Relaxed crystal structures

SrO2 (I4/mmm), relaxed in PBE:
{"group": "I4/mmm", "cell": {"a": 3.563, "c": 6.816}, "sites": [["Sr", "2a", 0, 0, 0], ["O", "4e", 0, 0, 0.3898]]}

LiSr2AlO4 (P21/m), relaxed in PBE:
{"group": "P2_1/m", "cell": {"a": 5.874, "b": 5.679, "c": 6.704, "beta": 106.8}, "sites": [["Sr", "2e", 0.2363, 0.25, 0.558], ["Sr", "2e", 0.2729, 0.25, 0.0688], ["Li", "2e", 0.8044, 0.25, 0.1916], ["Al", "2e", 0.2219, 0.75, 0.301], ["O", "2e", 0.4011, 0.75, 0.1227], ["O", "2e", 0.3886, 0.75, 0.5727], ["O", "4f", 0.022, 0.9929, 0.2484]]}

Sr3(AsO4)2 (R-3m), relaxed in PBE:
{"group": "R-3m", "cell": {"a": 5.398, "c": 27.585}, "sites": [["Sr", "3a", 0, 0, 0], ["Sr", "6c", 0, 0, 0.1462], ["As", "6c", 0, 0, 0.4272], ["O", "6c", 0, 0, 0.3646], ["O", "18h", 0.1696, 0.8304, 0.4493]]}

SrSiO3 (P212121), relaxed in PBE:
{"group": "P2_12_12_1", "cell": {"a": 4.466, "b": 5.432, "c": 12.153}, "sites": [["Sr", "4a", 0.2148, 0.8204, 0.3616], ["Si", "4a", 0.6785, 0.3136, 0.4242], ["O", "4a", 0.8132, 0.2238, 0.5477], ["O", "4a", 0.7317, 0.6069, 0.4121], ["O", "4a", 0.7622, 0.1341, 0.3234]]}

Sr2B2O5 (P21), relaxed in PBE:
{"group": "P2_1", "cell": {"a": 3.956, "b": 5.468, "c": 11.78, "beta": 87.58}, "sites": [["Sr", "2a", 0.2581, 0.14, 0.0959], ["Sr", "2a", 0.686, 0.9498, 0.3762], ["B", "2a", 0.1733, 0.1268, 0.8414], ["B", "2a", 0.8235, 0.9608, 0.6628], ["O", "2a", 0.9906, 0.1224, 0.7392], ["O", "2a", 0.2348, 0.9223, 0.9029], ["O", "2a", 0.2667, 0.357, 0.8729], ["O", "2a", 0.6972, 0.083, 0.5728], ["O", "2a", 0.8023, 0.7147, 0.6841]]}

Sr2SiO4 (C2/m), relaxed in PBE:
{"group": "C2/m", "cell": {"a": 11.573, "b": 5.591, "c": 7.001, "beta": 116.59}, "sites": [["Sr", "4i", 0.5265, 0, 0.2486], ["Sr", "4i", 0.8388, 0, 0.2346], ["Si", "4i", 0.1785, 0, 0.2263], ["O", "4i", 0.3398, 0, 0.3609], ["O", "4i", 0.0972, 0, 0.3699], ["O", "8j", 0.1415, 0.2435, 0.0763]]}

SrSiO3 (P21), relaxed in PBE:
{"group": "P2_1", "cell": {"a": 6.645, "b": 4.466, "c": 5.46, "beta": 111.15}, "sites": [["Sr", "2a", 0.2649, 0.73, 0.5489], ["Si", "2a", 0.8506, 0.6868, -0.0052], ["O", "2a", 0.094, 0.82, 0.0132], ["O", "2a", 0.8273, 0.7438, 0.2759], ["O", "2a", 0.6577, 0.7656, 0.724]]}

SrSiO3 (Cm), relaxed in PBE:
{"group": "Cm", "cell": {"a": 7.175, "b": 12.359, "c": 5.698, "beta": 114.84}, "sites": [["Sr", "2a", 0.828, 0, 0.485], ["Sr", "4b", 0.3517, 0.169, 0.5287], ["Si", "2a", 0.2618, 0, 0.0206], ["Si", "4b", 0.888, 0.1263, 0.0219], ["O", "2a", 0.7963, 0, 0.0113], ["O", "4b", 0.122, 0.1076, 0.0302], ["O", "2a", 0.4612, 0, 0.2942], ["O", "2a", 0.273, 0, 0.7438], ["O", "4b", 0.9217, 0.174, 0.3001], ["O", "4b", 0.7448, 0.1817, 0.75]]}
